Relaxed structures from a DFT study of the reaction O-H* + CoCp2 → O-Co(C5H5)* + CpH (first ligand exchange) on α-cristobalite SiO2(101) with 4.9 single silanols per nm²

They can include metastable forms and reference structures, such as a clean host or a free molecule. Learned potentials proposed many of the starting structures, and made any amorphous part.

A slab (C5CoH20O64Si32, net moment 3 μB), relaxed in r2SCAN+rVV10 with the first 40 atoms held:
122
Lattice="12.8567 0 0 -2.0524 12.6918 0 0 0 27.5" pbc="T T F"
H 7.08 2.814 6
H 3.353 5.987 6
H -0.375 9.16 6
H 8.755 12.333 6
H 1.73 0.184 6.474
H 10.859 3.357 6.474
H 7.132 6.53 6.474
H 3.405 9.703 6.474
O 5.86 1.102 7.332
O 2.133 4.275 7.332
O 11.262 7.448 7.332
O 7.535 10.621 7.332
Si 6.589 2.542 7.355
Si 2.862 5.715 7.355
Si -0.866 8.888 7.355
Si 8.264 12.061 7.355
Si 2.254 0.294 7.843
O 9.266 0.518 7.774
Si 11.383 3.467 7.843
O 5.539 3.691 7.774
Si 7.656 6.64 7.843
O 1.812 6.864 7.774
Si 3.929 9.813 7.843
O 10.942 10.037 7.774
O 0 2.816 7.898
O 9.129 5.989 7.898
O 5.402 9.162 7.898
O 1.675 12.335 7.898
Si 5.232 0.017 8.345
O 2.383 1.84 8.29
Si 1.505 3.19 8.345
O 11.512 5.013 8.29
Si 10.634 6.363 8.345
O 7.785 8.186 8.29
Si 6.907 9.536 8.345
O 4.058 11.358 8.29
O 7.806 2.577 8.414
O 4.078 5.75 8.414
O 0.351 8.923 8.414
O 9.48 12.096 8.414
Si 9.105 1.722 8.849
Si 5.373 4.89 8.847
O 10.408 2.675 8.865
O 6.681 5.841 8.867
Si 1.652 8.065 8.852
O 2.954 9.02 8.864
Si 10.782 11.239 8.855
O -0.774 12.195 8.863
O 5.277 0.68 9.807
O 1.54 3.827 9.827
O 10.666 6.964 9.843
O 6.893 10.165 9.837
O 8.908 1.163 10.35
O 5.135 4.292 10.328
O 1.46 7.492 10.348
O 10.61 10.679 10.362
Si 4.624 0.383 11.242
O 0.103 2.15 11.235
O 1.818 11.642 11.185
Si 0.891 3.566 11.276
O 9.222 5.328 11.316
Si 10.041 6.729 11.309
O 5.572 8.449 11.314
Si 6.291 9.9 11.314
O 3.561 1.551 11.585
O -0.123 4.767 11.636
O 9.042 7.951 11.641
O 5.239 11.056 11.722
Si 5.656 4.456 11.847
Si 9.399 1.337 11.879
Si 1.978 7.683 11.872
Si -1.746 10.879 11.893
O 7.127 3.802 11.998
O 10.879 0.731 12.081
O 3.443 7.039 12.062
O -0.264 10.282 12.116
O 9.501 2.89 12.334
O 5.801 6.003 12.264
O 2.11 9.246 12.259
Si 1.291 10.629 12.342
O -1.644 12.442 12.292
O 5.788 0.425 12.353
Si 12.413 1.119 12.362
O 2.056 3.547 12.401
Si 8.635 4.255 12.367
O 11.204 6.722 12.429
Si 4.98 7.393 12.397
O 7.5 9.953 12.388
Si 3.364 2.664 12.742
O 8.376 0.531 12.824
O 4.648 3.649 12.83
Si -0.307 5.892 12.796
O 0.932 6.925 12.836
Si 8.808 9.089 12.771
Si 5.028 12.24 12.815
O 10.084 10.082 12.852
O 12.55 1.821 13.832
O 8.734 4.979 13.826
O 1.537 11.355 13.79
O 5.095 7.984 13.898
H 2.443 11.276 14.126
H 3.27 0.961 14.171
H 0.587 1.867 14.194
O 3.083 1.91 14.162
H 5.969 8.233 14.218
O 8.476 8.394 14.203
H 6.656 2.735 14.317
H -0.678 4.266 14.266
O -0.428 5.196 14.25
O 4.723 11.688 14.291
H 8.864 7.528 14.366
H 8.421 4.492 14.594
H 9.094 2.058 15.258
C 6.879 2.344 15.299
Co 6.925 0.126 15.705
C 8.158 1.976 15.792
H 4.842 2.121 16.163
C 5.908 1.98 16.266
C 7.984 1.379 17.068
C 6.584 1.379 17.366
H 8.771 1.007 17.706
H 6.128 1.028 18.279
